Relaxed structures from a DFT study of CH4 adsorbed on bare In0.5Ga0.5As(110)

They can include metastable forms and reference structures, such as a clean host or a free molecule. Learned potentials proposed many of the starting structures, and made any amorphous part.

A slab (As30CGa15H4In15), relaxed in r2SCAN+rVV10 with the first 24 atoms held:
65
Lattice="10.1604 0 0 -0.0606 14.3474 0 0 0 26" pbc="T T F"
As 9.29 2.441 5
As 2.495 7.223 5.001
As 5.863 12.005 5.002
As 2.868 0.101 5.187
As 6.235 4.884 5.186
As 9.6 9.665 5.185
In 0.324 0.246 5.726
In 3.692 5.027 5.726
In 7.057 9.808 5.729
Ga 7.025 2.679 5.833
Ga 0.23 7.46 5.834
Ga 3.598 12.243 5.835
As 5.894 1.146 7.337
In 0.028 3.471 7.277
As 9.26 5.927 7.338
In 3.393 8.253 7.279
As 2.467 10.711 7.339
In 6.761 13.036 7.279
Ga 3.418 1.101 7.382
Ga 6.785 5.884 7.382
Ga -0.008 10.668 7.379
As 2.648 3.445 7.492
As 6.013 8.226 7.495
As 9.381 13.01 7.493
As 5.927 4.766 9.437
As 9.292 9.552 9.435
As 2.5 14.334 9.439
In 6.85 2.309 9.484
As 9.474 2.271 9.533
Ga 3.442 4.689 9.485
In 0.053 7.095 9.482
As 2.678 7.054 9.534
Ga 6.808 9.474 9.485
As 6.044 11.839 9.537
In 3.419 11.876 9.486
Ga 0.015 14.253 9.487
As 2.537 3.521 11.477
As 5.903 8.306 11.478
As 9.272 13.091 11.481
As 6.076 1.021 11.633
Ga 0.072 3.458 11.588
As 9.439 5.801 11.626
Ga 3.438 8.24 11.589
As 2.64 10.582 11.63
Ga 6.807 13.024 11.593
In 3.451 1.066 11.694
In 6.813 5.85 11.691
In 0.015 10.633 11.691
Ga 7.133 2.606 13.136
Ga 0.336 7.379 13.132
Ga 3.695 12.166 13.134
In 3.672 5.041 13.241
In 7.036 9.825 13.244
In 0.297 0.251 13.267
As 9.476 2.609 13.781
As 2.678 7.385 13.784
As 6.036 12.167 13.784
As 6.143 4.657 13.967
As 9.507 9.429 13.964
As 2.718 14.221 13.963
H 9.577 12.429 15.097
H 8.563 13.884 15.383
C 9.233 13.153 15.839
H 10.085 13.652 16.299
H 8.671 12.613 16.6

A slab (As30CGa15H4In15), relaxed in r2SCAN+rVV10 with the first 24 atoms held:
65
Lattice="10.1604 0 0 -0.0606 14.3474 0 0 0 26" pbc="T T F"
As 9.29 2.441 5
As 2.495 7.223 5.001
As 5.863 12.005 5.002
As 2.868 0.101 5.187
As 6.235 4.884 5.186
As 9.6 9.665 5.185
In 0.324 0.246 5.726
In 3.692 5.027 5.726
In 7.057 9.808 5.729
Ga 7.025 2.679 5.833
Ga 0.23 7.46 5.834
Ga 3.598 12.243 5.835
As 5.894 1.146 7.337
In 0.028 3.471 7.277
As 9.26 5.927 7.338
In 3.393 8.253 7.279
As 2.467 10.711 7.339
In 6.761 13.036 7.279
Ga 3.418 1.101 7.382
Ga 6.785 5.884 7.382
Ga -0.008 10.668 7.379
As 2.648 3.445 7.492
As 6.013 8.226 7.495
As 9.381 13.01 7.493
As 5.927 4.767 9.437
As 9.292 9.552 9.435
As 2.5 14.334 9.439
In 6.849 2.309 9.484
As 9.473 2.272 9.533
Ga 3.442 4.688 9.485
In 0.052 7.095 9.483
As 2.677 7.054 9.534
Ga 6.807 9.474 9.485
As 6.044 11.839 9.537
In 3.419 11.876 9.486
Ga 0.014 14.253 9.488
As 2.537 3.521 11.477
As 5.902 8.306 11.478
As 9.271 13.091 11.482
As 6.075 1.021 11.633
Ga 0.071 3.457 11.589
As 9.438 5.801 11.626
Ga 3.437 8.24 11.589
As 2.639 10.582 11.629
Ga 6.806 13.024 11.593
In 3.449 1.065 11.695
In 6.812 5.85 11.691
In 0.014 10.633 11.691
Ga 7.133 2.606 13.136
Ga 0.336 7.379 13.132
Ga 3.694 12.166 13.133
In 3.671 5.042 13.241
In 7.035 9.826 13.244
In 0.295 0.25 13.269
As 9.476 2.609 13.781
As 2.677 7.386 13.784
As 6.035 12.167 13.784
As 6.142 4.657 13.966
As 9.506 9.429 13.964
As 2.716 14.22 13.964
H 9.536 12.44 15.076
H 8.559 13.909 15.412
C 9.216 13.151 15.841
H 10.083 13.616 16.306
H 8.649 12.602 16.592

A slab (As30CGa15H4In15), relaxed in r2SCAN+rVV10 with the first 24 atoms held:
65
Lattice="10.1604 0 0 -0.0606 14.3474 0 0 0 26" pbc="T T F"
As 9.29 2.441 5
As 2.495 7.223 5.001
As 5.863 12.005 5.002
As 2.868 0.101 5.187
As 6.235 4.884 5.186
As 9.6 9.665 5.185
In 0.324 0.246 5.726
In 3.692 5.027 5.726
In 7.057 9.808 5.729
Ga 7.025 2.679 5.833
Ga 0.23 7.46 5.834
Ga 3.598 12.243 5.835
As 5.894 1.146 7.337
In 0.028 3.471 7.277
As 9.26 5.927 7.338
In 3.393 8.253 7.279
As 2.467 10.711 7.339
In 6.761 13.036 7.279
Ga 3.418 1.101 7.382
Ga 6.785 5.884 7.382
Ga -0.008 10.668 7.379
As 2.648 3.445 7.492
As 6.013 8.226 7.495
As 9.381 13.01 7.493
As 5.927 4.766 9.437
As 9.293 9.552 9.435
As 2.5 14.333 9.438
In 6.85 2.309 9.484
As 9.474 2.271 9.533
Ga 3.442 4.688 9.485
In 0.053 7.094 9.482
As 2.678 7.054 9.534
Ga 6.808 9.474 9.485
As 6.045 11.839 9.537
In 3.42 11.876 9.486
Ga 0.015 14.253 9.487
As 2.538 3.521 11.477
As 5.904 8.306 11.478
As 9.273 13.091 11.482
As 6.077 1.021 11.632
Ga 0.072 3.457 11.589
As 9.439 5.8 11.626
Ga 3.438 8.239 11.589
As 2.641 10.582 11.63
Ga 6.808 13.024 11.593
In 3.451 1.065 11.694
In 6.813 5.85 11.691
In 0.016 10.632 11.69
Ga 7.135 2.605 13.136
Ga 0.337 7.378 13.132
Ga 3.696 12.166 13.133
In 3.673 5.041 13.241
In 7.037 9.825 13.244
In 0.298 0.25 13.268
As 9.477 2.608 13.781
As 2.679 7.385 13.783
As 6.037 12.166 13.784
As 6.143 4.656 13.966
As 9.508 9.429 13.964
As 2.719 14.221 13.963
H 9.599 12.428 15.098
H 8.567 13.869 15.388
C 9.248 13.147 15.841
H 10.094 13.655 16.301
H 8.694 12.598 16.602
